Relaxed structures from a DFT study of Ti(OiPr)4 adsorbed on Mo(110), with half a layer of O in threefold hollows (2×1)

They can include metastable forms and reference structures, such as a clean host or a free molecule. Learned potentials proposed many of the starting structures, and made any amorphous part.

A slab (C12H28Mo104O17Ti), relaxed in rev-vdW-DF2 with the first 52 atoms held:
162
Lattice="13.7223 0 0 -5.4167 13.278 0 0 0 32.0416" pbc="T T F"
Mo 2.167 0.511 5.007
Mo 9.028 0.511 5.007
Mo -0.361 1.532 5.007
Mo 6.5 1.532 5.007
Mo 3.972 2.553 5.007
Mo 10.833 2.553 5.007
Mo 1.445 3.575 5.007
Mo 8.306 3.575 5.007
Mo -1.083 4.596 5.007
Mo 5.778 4.596 5.007
Mo 3.25 5.617 5.007
Mo 10.111 5.617 5.007
Mo 0.722 6.639 5.007
Mo 7.584 6.639 5.007
Mo -1.805 7.66 5.007
Mo 5.056 7.66 5.007
Mo 2.528 8.682 5.007
Mo 9.389 8.682 5.007
Mo 0 9.704 5.007
Mo 6.861 9.704 5.007
Mo -2.528 10.725 5.007
Mo 4.334 10.725 5.007
Mo 1.805 11.746 5.007
Mo 8.666 11.746 5.007
Mo -0.722 12.768 5.007
Mo 6.139 12.768 5.007
Mo 0 0 7.232
Mo 6.861 0 7.232
Mo 4.334 1.021 7.232
Mo 11.195 1.021 7.232
Mo 1.805 2.043 7.232
Mo 8.666 2.043 7.232
Mo -0.722 3.064 7.232
Mo 6.139 3.064 7.232
Mo 3.611 4.085 7.232
Mo 10.473 4.085 7.232
Mo 1.083 5.107 7.232
Mo 7.944 5.107 7.232
Mo -1.445 6.128 7.232
Mo 5.417 6.128 7.232
Mo 2.889 7.149 7.232
Mo 9.75 7.149 7.232
Mo 0.361 8.172 7.232
Mo 7.222 8.172 7.232
Mo -2.167 9.193 7.232
Mo 4.694 9.193 7.232
Mo 2.167 10.214 7.232
Mo 9.028 10.214 7.232
Mo -0.362 11.236 7.232
Mo 6.5 11.236 7.232
Mo -2.889 12.257 7.232
Mo 3.972 12.257 7.232
Mo 2.206 0.503 9.421
Mo -0.33 1.517 9.415
Mo 10.858 2.56 9.433
Mo 8.336 3.588 9.444
Mo 5.799 4.608 9.442
Mo 9.41 8.688 9.437
Mo 6.883 9.704 9.441
Mo 4.358 10.729 9.44
Mo 1.838 11.755 9.438
Mo -0.689 12.776 9.435
Mo 9.046 0.519 9.494
Mo 6.517 1.544 9.497
Mo 3.988 2.559 9.49
Mo 1.459 3.572 9.49
Mo -1.055 4.593 9.528
Mo 3.252 5.617 9.458
Mo 10.15 5.617 9.511
Mo 0.724 6.624 9.486
Mo 7.598 6.643 9.499
Mo -1.777 7.651 9.462
Mo 5.064 7.661 9.495
Mo 2.534 8.679 9.494
Mo 0.012 9.704 9.489
Mo -2.513 10.722 9.488
Mo 8.681 11.74 9.489
Mo 6.151 12.766 9.491
Mo 11.338 1.034 11.635
Mo 8.833 2.084 11.65
Mo -0.736 3.032 11.64
Mo 3.741 4.115 11.639
Mo 9.866 7.189 11.62
Mo 4.839 9.223 11.65
Mo 2.322 10.264 11.641
Mo -0.209 11.299 11.631
Mo -2.74 12.292 11.637
Mo -5.262 13.274 11.61
Mo 6.848 0.032 11.706
Mo 4.323 1.035 11.697
Mo 1.799 2.023 11.653
Mo 6.283 3.103 11.65
Mo 10.466 4.098 11.715
Mo 7.923 5.114 11.709
Mo 5.388 6.137 11.702
Mo 2.858 7.178 11.694
Mo 0.341 8.228 11.691
Mo 7.354 8.2 11.655
Mo -2.192 9.242 11.688
Mo 8.998 10.225 11.703
Mo 6.471 11.242 11.706
Mo 3.95 12.278 11.706
Mo 1.191 5.199 11.804
Mo -1.357 6.289 11.856
O 8.495 0.47 12.844
O 5.968 1.493 12.841
O 3.422 2.49 12.822
O 0.875 3.342 12.811
O 9.555 5.556 12.841
O 7.038 6.582 12.842
O 4.503 7.6 12.84
O 1.975 8.648 12.837
O -0.536 9.708 12.815
O -3.08 10.697 12.838
O 8.118 11.686 12.837
O 5.597 12.702 12.849
O -1.612 4.383 12.947
H 12.398 1.846 13.837
H -2.418 8.48 13.898
O -1.559 6.621 13.963
O 1.136 5.542 14.083
H 3.194 5.508 14.098
Ti -0.608 5 14.686
C -2.079 7.775 14.689
H 9.655 6.905 14.847
H 0.813 1.147 14.902
C 2.385 5.508 14.858
H -0.088 8.609 14.943
C 12.526 1.958 14.957
H 2.401 3.344 15.02
H 2.445 7.666 15.043
H 7.835 13.202 15.126
H 10.446 2.504 15.242
O -0.725 3.259 15.196
H 10.766 0.752 15.31
C -0.151 0.942 15.393
C 10.41 7.384 15.486
C -1.014 8.476 15.516
C 11.159 1.74 15.59
C 2.494 4.226 15.667
C 2.49 6.776 15.685
H -1.383 9.476 15.79
H 9.972 8.289 15.934
H 3.478 4.193 16.158
H 3.451 6.784 16.223
H 10.681 6.693 16.293
H 1.719 4.181 16.447
O -0.71 5.547 16.412
H 1.674 6.823 16.42
H -0.796 7.909 16.43
H -0.003 0.996 16.483
H 11.232 1.798 16.688
H 10.808 4.334 17.281
H -0.462 3.85 17.527
C -0.847 4.879 17.669
C 11.409 4.796 18.076
H 11.003 5.795 18.294
H 1.053 5.639 18.412
C -0.004 5.608 18.709
H -0.362 6.641 18.837
H 11.309 4.182 18.983
H -0.075 5.094 19.678

A slab (C12H28Mo104O17Ti), relaxed in vdW-DF2 with the first 52 atoms held:
162
Lattice="14.0718 0 0 -5.5546 13.6161 0 0 0 32.8576" pbc="T T F"
Mo 2.222 0.524 5.134
Mo 9.258 0.524 5.134
Mo -0.371 1.571 5.134
Mo 6.666 1.571 5.134
Mo 4.073 2.618 5.134
Mo 11.109 2.618 5.134
Mo 1.482 3.666 5.134
Mo 8.517 3.666 5.134
Mo -1.111 4.713 5.134
Mo 5.925 4.713 5.134
Mo 3.333 5.76 5.134
Mo 10.369 5.76 5.134
Mo 0.74 6.808 5.134
Mo 7.777 6.808 5.134
Mo -1.851 7.855 5.134
Mo 5.184 7.855 5.134
Mo 2.593 8.903 5.134
Mo 9.628 8.903 5.134
Mo 0 9.951 5.134
Mo 7.036 9.951 5.134
Mo -2.593 10.998 5.134
Mo 4.444 10.998 5.134
Mo 1.851 12.045 5.134
Mo 8.887 12.045 5.134
Mo -0.74 13.093 5.134
Mo 6.295 13.093 5.134
Mo 0 0 7.417
Mo 7.036 0 7.417
Mo 4.444 1.047 7.417
Mo 11.48 1.047 7.417
Mo 1.851 2.095 7.417
Mo 8.887 2.095 7.417
Mo -0.74 3.142 7.417
Mo 6.295 3.142 7.417
Mo 3.703 4.189 7.417
Mo 10.739 4.189 7.417
Mo 1.111 5.237 7.417
Mo 8.147 5.237 7.417
Mo -1.482 6.284 7.417
Mo 5.555 6.284 7.417
Mo 2.962 7.331 7.417
Mo 9.998 7.331 7.417
Mo 0.371 8.38 7.417
Mo 7.406 8.38 7.417
Mo -2.222 9.427 7.417
Mo 4.814 9.427 7.417
Mo 2.222 10.474 7.417
Mo 9.258 10.474 7.417
Mo -0.371 11.522 7.417
Mo 6.666 11.522 7.417
Mo -2.962 12.569 7.417
Mo 4.073 12.569 7.417
Mo 2.263 0.514 9.66
Mo 9.272 0.529 9.737
Mo -0.338 1.554 9.653
Mo 6.68 1.581 9.741
Mo 4.085 2.62 9.733
Mo 11.134 2.624 9.672
Mo 1.494 3.661 9.731
Mo 8.55 3.678 9.688
Mo 5.945 4.723 9.684
Mo 3.336 5.759 9.696
Mo 0.737 6.786 9.737
Mo 7.786 6.809 9.742
Mo -1.821 7.844 9.702
Mo 5.192 7.854 9.737
Mo 2.595 8.898 9.738
Mo 9.646 8.908 9.677
Mo 0.009 9.945 9.732
Mo 7.056 9.952 9.682
Mo -2.581 10.992 9.731
Mo 4.467 11.001 9.682
Mo 8.899 12.036 9.733
Mo 1.884 12.053 9.68
Mo -0.706 13.099 9.677
Mo 6.302 13.089 9.733
Mo -1.089 4.705 9.781
Mo 10.407 5.757 9.752
Mo 0.165 0.006 11.903
Mo 11.633 1.075 11.924
Mo 9.068 2.155 11.948
Mo -0.781 3.111 11.944
Mo 3.833 4.237 11.936
Mo 10.132 7.383 11.906
Mo 4.968 9.469 11.948
Mo 2.382 10.537 11.942
Mo -0.205 11.599 11.932
Mo -2.806 12.62 11.935
Mo 6.999 0.029 12.011
Mo 4.409 1.054 12.003
Mo 1.825 2.061 11.952
Mo 6.452 3.196 11.951
Mo 10.718 4.195 12.025
Mo 8.102 5.24 12.014
Mo 5.499 6.284 12.006
Mo 2.904 7.35 11.998
Mo 0.316 8.429 11.998
Mo 7.539 8.426 11.956
Mo -2.274 9.487 11.979
Mo 9.197 10.479 12.01
Mo 6.608 11.523 12.012
Mo 4.024 12.584 12.011
Mo 1.243 5.339 12.095
Mo -1.412 6.492 12.192
O 8.703 0.495 13.14
O 6.112 1.544 13.14
O 3.506 2.57 13.119
O 0.894 3.422 13.096
O 9.787 5.704 13.138
O 7.21 6.764 13.138
O 4.604 7.799 13.137
O 2.011 8.875 13.134
O -0.568 9.966 13.117
O -3.171 10.98 13.134
O 8.313 11.998 13.137
O 5.731 13.043 13.143
O -1.633 4.522 13.264
H 12.721 1.828 14.345
H -2.506 8.654 14.332
O -1.638 6.785 14.372
O 1.048 5.625 14.545
H 3.111 5.684 14.576
Ti -0.72 5.12 15.135
C -2.18 7.959 15.113
C 2.317 5.653 15.33
H 9.92 7.048 15.271
H 0.835 1.293 15.423
C 12.849 1.986 15.434
H -0.21 8.85 15.362
H 2.431 3.49 15.501
H 2.281 7.816 15.505
O -0.816 3.348 15.613
H 13.709 0.012 15.695
H 10.744 2.434 15.74
H 11.152 0.718 15.883
C -0.107 1.051 15.92
C 10.647 7.551 15.909
C -1.109 8.666 15.95
C 11.495 1.73 16.109
C 2.483 4.368 16.147
C 2.374 6.943 16.153
H 10.183 8.45 16.326
H -1.503 9.637 16.265
H 3.461 4.379 16.636
H 10.913 6.888 16.731
H 3.337 7 16.669
H -0.852 8.084 16.833
H 1.715 4.286 16.92
O -0.856 5.674 16.885
H 1.576 6.964 16.896
H 0.033 1.157 16.999
H 11.579 1.844 17.193
H 11.025 4.409 17.775
H -0.586 3.982 18.026
C -0.986 4.994 18.164
C 11.606 4.892 18.563
H 11.184 5.882 18.753
H 0.9 5.787 18.913
C -0.149 5.747 19.208
H -0.516 6.77 19.326
H 11.509 4.298 19.475
H -0.216 5.242 20.174

A slab (C12H28Mo104O17Ti), relaxed in rev-vdW-DF2 with the first 52 atoms held:
162
Lattice="13.7223 0 0 -5.4167 13.278 0 0 0 32.0416" pbc="T T F"
Mo 2.167 0.511 5.007
Mo 9.028 0.511 5.007
Mo -0.361 1.532 5.007
Mo 6.5 1.532 5.007
Mo 3.972 2.553 5.007
Mo 10.833 2.553 5.007
Mo 1.445 3.575 5.007
Mo 8.306 3.575 5.007
Mo -1.083 4.596 5.007
Mo 5.778 4.596 5.007
Mo 3.25 5.617 5.007
Mo 10.111 5.617 5.007
Mo 0.722 6.639 5.007
Mo 7.584 6.639 5.007
Mo -1.805 7.66 5.007
Mo 5.056 7.66 5.007
Mo 2.528 8.682 5.007
Mo 9.389 8.682 5.007
Mo 0 9.704 5.007
Mo 6.861 9.704 5.007
Mo -2.528 10.725 5.007
Mo 4.334 10.725 5.007
Mo 1.805 11.746 5.007
Mo 8.666 11.746 5.007
Mo -0.722 12.768 5.007
Mo 6.139 12.768 5.007
Mo 0 0 7.232
Mo 6.861 0 7.232
Mo 4.334 1.021 7.232
Mo 11.195 1.021 7.232
Mo 1.805 2.043 7.232
Mo 8.666 2.043 7.232
Mo -0.722 3.064 7.232
Mo 6.139 3.064 7.232
Mo 3.611 4.085 7.232
Mo 10.473 4.085 7.232
Mo 1.083 5.107 7.232
Mo 7.944 5.107 7.232
Mo -1.445 6.128 7.232
Mo 5.417 6.128 7.232
Mo 2.889 7.149 7.232
Mo 9.75 7.149 7.232
Mo 0.361 8.172 7.232
Mo 7.222 8.172 7.232
Mo -2.167 9.193 7.232
Mo 4.694 9.193 7.232
Mo 2.167 10.214 7.232
Mo 9.028 10.214 7.232
Mo -0.362 11.236 7.232
Mo 6.5 11.236 7.232
Mo -2.889 12.257 7.232
Mo 3.972 12.257 7.232
Mo 2.196 0.517 9.432
Mo 10.874 2.546 9.443
Mo 8.334 3.569 9.439
Mo 5.803 4.609 9.43
Mo 3.275 5.626 9.444
Mo 0.747 6.646 9.427
Mo 6.892 9.706 9.442
Mo 4.356 10.727 9.438
Mo 1.825 11.751 9.43
Mo -0.697 12.77 9.446
Mo 9.044 0.507 9.493
Mo -0.341 1.532 9.474
Mo 6.511 1.535 9.493
Mo 3.985 2.559 9.491
Mo 1.448 3.581 9.501
Mo -1.075 4.599 9.468
Mo 10.131 5.611 9.502
Mo 7.624 6.639 9.51
Mo -1.802 7.655 9.464
Mo 5.073 7.668 9.491
Mo 2.54 8.682 9.488
Mo 9.416 8.671 9.457
Mo 0.007 9.701 9.492
Mo -2.517 10.72 9.495
Mo 8.688 11.74 9.485
Mo 6.165 12.765 9.522
Mo 8.839 2.023 11.644
Mo 6.283 3.112 11.649
Mo 3.792 4.131 11.65
Mo 1.221 5.123 11.649
Mo -1.277 6.099 11.596
Mo 7.366 8.209 11.641
Mo 4.84 9.215 11.645
Mo 2.285 10.236 11.64
Mo -0.187 11.262 11.643
Mo -2.782 12.334 11.643
Mo 6.832 0.005 11.706
Mo 0.204 0.069 11.684
Mo 4.331 1.044 11.703
Mo 11.266 1.042 11.693
Mo 1.847 2.103 11.681
Mo 10.462 4.057 11.662
Mo 7.919 5.112 11.686
Mo 5.402 6.144 11.702
Mo 2.866 7.155 11.693
Mo 0.323 8.156 11.696
Mo -2.192 9.248 11.689
Mo 9.001 10.269 11.686
Mo 6.475 11.253 11.701
Mo 3.935 12.246 11.694
Mo -0.728 3.102 11.79
Mo 9.884 7.264 11.835
O 5.983 1.5 12.836
O 3.464 2.506 12.848
O 7.037 6.583 12.842
O 4.513 7.606 12.835
O 1.978 8.62 12.822
O -0.557 9.629 12.834
O -3.056 10.731 12.828
O 8.463 0.424 12.855
O 0.944 3.533 12.878
O 9.514 5.372 12.904
O 8.104 11.672 12.86
O 5.532 12.653 12.861
O -1.775 4.597 13.048
O 12.818 1.304 13.107
O 10.133 7.553 13.96
H 9.306 9.41 14.241
Ti 10.974 5.798 14.349
H 1.207 0.543 14.597
C 12.802 0.977 14.552
H 7.112 13.189 14.583
H 7.501 5.167 14.721
H 1.288 6.916 14.706
H 10.748 1.604 14.792
C 9.712 8.608 14.88
H 0.793 2.227 15.028
H 9.046 3.168 14.978
H -2.007 9.443 14.979
C 0.473 1.181 15.116
H 11.958 2.881 15.147
C 11.738 1.807 15.228
H 7.766 7.692 15.162
O -1.306 6.31 15.259
H 0.406 8.318 15.358
H 0.705 4.57 15.472
O 10.02 4.878 15.566
C 0.839 7.341 15.617
H 6.809 3.84 15.691
C 7.598 4.608 15.66
C -2.823 9.152 15.655
C 8.96 3.936 15.773
C 8.597 8.083 15.767
H 0.474 0.897 16.18
C -0.217 6.396 16.168
H -3.14 10.046 16.214
H 11.7 1.539 16.295
C 0.328 4.994 16.416
H 8.964 7.28 16.424
H 1.64 7.494 16.354
H -2.448 8.408 16.374
H 8.218 8.902 16.398
H 7.439 5.304 16.497
H -0.457 4.335 16.814
C 9.149 3.287 17.139
H 1.157 5.028 17.138
H -0.627 6.805 17.113
H 10.149 2.848 17.238
H 8.402 2.493 17.287
H 9.02 4.041 17.931

A slab (C12H28Mo104O17Ti), relaxed in vdW-DF2 with the first 52 atoms held:
162
Lattice="14.0718 0 0 -5.5546 13.6161 0 0 0 32.8576" pbc="T T F"
Mo 2.222 0.524 5.134
Mo 9.258 0.524 5.134
Mo -0.371 1.571 5.134
Mo 6.666 1.571 5.134
Mo 4.073 2.618 5.134
Mo 11.109 2.618 5.134
Mo 1.482 3.666 5.134
Mo 8.517 3.666 5.134
Mo -1.111 4.713 5.134
Mo 5.925 4.713 5.134
Mo 3.333 5.76 5.134
Mo 10.369 5.76 5.134
Mo 0.74 6.808 5.134
Mo 7.777 6.808 5.134
Mo -1.851 7.855 5.134
Mo 5.184 7.855 5.134
Mo 2.593 8.903 5.134
Mo 9.628 8.903 5.134
Mo 0 9.951 5.134
Mo 7.036 9.951 5.134
Mo -2.593 10.998 5.134
Mo 4.444 10.998 5.134
Mo 1.851 12.045 5.134
Mo 8.887 12.045 5.134
Mo -0.74 13.093 5.134
Mo 6.295 13.093 5.134
Mo 0 0 7.417
Mo 7.036 0 7.417
Mo 4.444 1.047 7.417
Mo 11.48 1.047 7.417
Mo 1.851 2.095 7.417
Mo 8.887 2.095 7.417
Mo -0.74 3.142 7.417
Mo 6.295 3.142 7.417
Mo 3.703 4.189 7.417
Mo 10.739 4.189 7.417
Mo 1.111 5.237 7.417
Mo 8.147 5.237 7.417
Mo -1.482 6.284 7.417
Mo 5.555 6.284 7.417
Mo 2.962 7.331 7.417
Mo 9.998 7.331 7.417
Mo 0.371 8.38 7.417
Mo 7.406 8.38 7.417
Mo -2.222 9.427 7.417
Mo 4.814 9.427 7.417
Mo 2.222 10.474 7.417
Mo 9.258 10.474 7.417
Mo -0.371 11.522 7.417
Mo 6.666 11.522 7.417
Mo -2.962 12.569 7.417
Mo 4.073 12.569 7.417
Mo 2.252 0.53 9.671
Mo 9.273 0.517 9.735
Mo -0.353 1.568 9.721
Mo 6.673 1.571 9.737
Mo 4.085 2.621 9.732
Mo 11.153 2.611 9.679
Mo 1.482 3.67 9.745
Mo 8.543 3.656 9.683
Mo -1.105 4.716 9.713
Mo 5.952 4.727 9.669
Mo 3.357 5.767 9.688
Mo 0.77 6.817 9.661
Mo -1.852 7.845 9.707
Mo 5.199 7.861 9.734
Mo 2.603 8.9 9.731
Mo 9.654 8.891 9.694
Mo 0.004 9.947 9.731
Mo 7.067 9.95 9.682
Mo -2.586 10.988 9.738
Mo 4.464 10.999 9.68
Mo 1.87 12.05 9.669
Mo 8.906 12.038 9.731
Mo -0.718 13.092 9.691
Mo 10.383 5.752 9.751
Mo 7.816 6.804 9.754
Mo 6.317 13.086 9.769
Mo 9.091 2.071 11.933
Mo 3.907 4.249 11.947
Mo 1.24 5.269 11.949
Mo -1.286 6.264 11.882
Mo 7.57 8.428 11.936
Mo 4.971 9.459 11.943
Mo 2.34 10.509 11.941
Mo -0.179 11.557 11.94
Mo -2.865 12.668 11.949
Mo 6.98 0.001 12.01
Mo 0.232 0.087 11.99
Mo 4.415 1.065 12.006
Mo 11.541 1.088 11.996
Mo 1.876 2.158 11.979
Mo 6.436 3.214 11.952
Mo 10.716 4.154 11.958
Mo 8.099 5.23 11.993
Mo 5.521 6.297 12.007
Mo 2.914 7.327 11.997
Mo 0.309 8.358 11.991
Mo -2.276 9.48 11.982
Mo 9.204 10.527 11.988
Mo 6.611 11.529 12.005
Mo 4.007 12.544 11.996
Mo -0.768 3.177 12.093
Mo 10.124 7.483 12.154
O 6.13 1.559 13.131
O 3.54 2.578 13.148
O 7.212 6.754 13.143
O 4.62 7.813 13.132
O 2.015 8.842 13.123
O -0.591 9.878 13.125
O -3.144 11.018 13.127
O 8.661 0.439 13.155
O 0.959 3.638 13.179
O 9.767 5.515 13.208
O 8.295 11.97 13.158
O 5.656 12.976 13.156
O -1.853 4.749 13.379
O 13.128 1.329 13.457
O 10.427 7.682 14.362
H 9.677 9.58 14.676
Ti 11.215 5.872 14.752
C 13.087 1.009 14.933
H 1.142 0.559 15.045
H 7.257 13.571 14.967
H 1.185 7.075 15.084
H 11.03 1.661 15.161
H 7.687 5.362 15.165
C 10.062 8.778 15.308
H 0.742 2.25 15.405
H 9.135 3.283 15.353
H -1.979 9.557 15.368
C 0.412 1.217 15.521
H 12.238 2.922 15.511
C 12.012 1.858 15.597
H 8.09 7.927 15.641
O -1.394 6.351 15.699
H 0.693 4.647 15.785
H 0.294 8.407 15.833
O 10.222 4.932 15.958
C 0.761 7.44 16.023
H 6.939 4.077 16.129
C 7.769 4.789 16.088
C -2.781 9.293 16.059
C 9.098 4.025 16.162
C 8.939 8.287 16.225
H 0.388 0.973 16.587
C -0.252 6.432 16.58
H -3.061 10.193 16.613
H 11.964 1.603 16.659
C 0.343 5.025 16.749
H 1.579 7.581 16.733
H -2.412 8.55 16.769
H 7.676 5.477 16.932
H 9.287 7.479 16.874
H 8.602 9.114 16.856
H -0.406 4.337 17.148
H 1.189 5.057 17.44
C 9.283 3.326 17.516
H -0.635 6.788 17.545
H 10.244 2.817 17.568
H 8.491 2.587 17.664
H 9.232 4.059 18.324
